Relaxed point defects in ScTi4Hf4N11 (P-1)

Each is one defect in a periodic cell, named by the atoms that it adds and removes. Nearby atoms may have rearranged, and its site needn't be the most stable one. Unless it was free, the lattice is the bulk crystal's, which may come from another functional.

One interstitial He atom (HeHf16N44Sc4Ti16), relaxed in r2SCAN with the lattice free:
81
Lattice="4.4423 4.4422 -8.1181 -0.8713 6.3035 8.1404 10.5782 0.0444 -0.0213" pbc="T T T"
N 7.981 5.013 -7.109
N 13.259 5.04 -7.112
N 5.347 3.511 -6.272
N 10.639 3.545 -6.283
He 6.127 5.69 -5.939
Hf 3.528 4.328 -5.119
Hf 8.819 4.348 -5.128
N 4.288 6.344 -4.685
N 9.591 6.365 -4.705
Ti 6.309 3.05 -4.46
Ti 11.595 3.09 -4.483
N 12.349 4.871 -4.089
N 7.071 4.821 -4.046
Ti 7.952 6.999 -3.579
Ti 13.237 7.017 -3.595
N 9.887 3.579 -3.456
N 4.589 3.549 -3.438
Hf 5.386 5.515 -2.986
Hf 10.676 5.544 -3.004
N 1.73 2.018 -2.671
N 7.018 2.035 -2.674
N 6.217 7.446 -2.633
N 11.505 7.474 -2.642
N 3.519 6.307 -1.859
N 8.81 6.329 -1.87
Hf 5.247 2.817 -1.565
Hf 10.526 2.842 -1.584
Hf 4.469 8.204 -1.506
Hf 9.758 8.226 -1.513
N 11.445 4.834 -1.05
N 6.154 4.807 -1.037
Ti 2.612 1.353 -0.732
Ti 7.897 1.376 -0.736
Ti 7.085 6.792 -0.657
Ti 12.375 6.816 -0.674
N 3.472 3.303 -0.305
N 8.758 3.325 -0.32
N 7.928 8.683 -0.27
N 13.219 8.709 -0.284
Sc 4.411 5.383 -0.015
Sc 9.701 5.405 -0.026
Sc 8.839 10.756 0.003
N 0.884 2.085 0.227
N 6.176 2.09 0.246
N 5.354 7.449 0.293
N 10.642 7.472 0.287
Ti 1.74 3.963 0.634
Ti 7.027 3.989 0.64
Ti 6.195 9.395 0.701
Ti 11.484 9.419 0.691
N 2.665 5.947 1.013
N 7.954 5.968 1.004
Hf 4.373 2.555 1.496
Hf 9.64 2.579 1.485
Hf 8.849 7.957 1.543
Hf 3.559 7.935 1.552
N 5.305 4.46 1.844
N 10.591 4.478 1.834
N 2.61 3.326 2.614
N 7.892 3.333 2.598
N 12.374 8.746 2.647
N 7.088 8.72 2.66
Hf 8.747 5.26 2.944
Hf 3.462 5.242 2.953
N 4.222 7.205 3.431
N 9.507 7.223 3.418
Ti 0.919 3.857 3.581
Ti 6.209 3.87 3.577
N 1.737 5.856 4.048
N 7.025 5.873 4.041
Ti 7.787 7.68 4.444
Ti 2.502 7.671 4.454
N 4.493 4.402 4.693
N 9.785 4.427 4.679
Hf 5.266 6.417 5.121
Hf 10.559 6.442 5.105
N 8.75 7.241 6.241
N 3.462 7.22 6.254
N 0.854 5.74 7.096
N 6.145 5.76 7.086
Sc 9.676 6.337 8.101
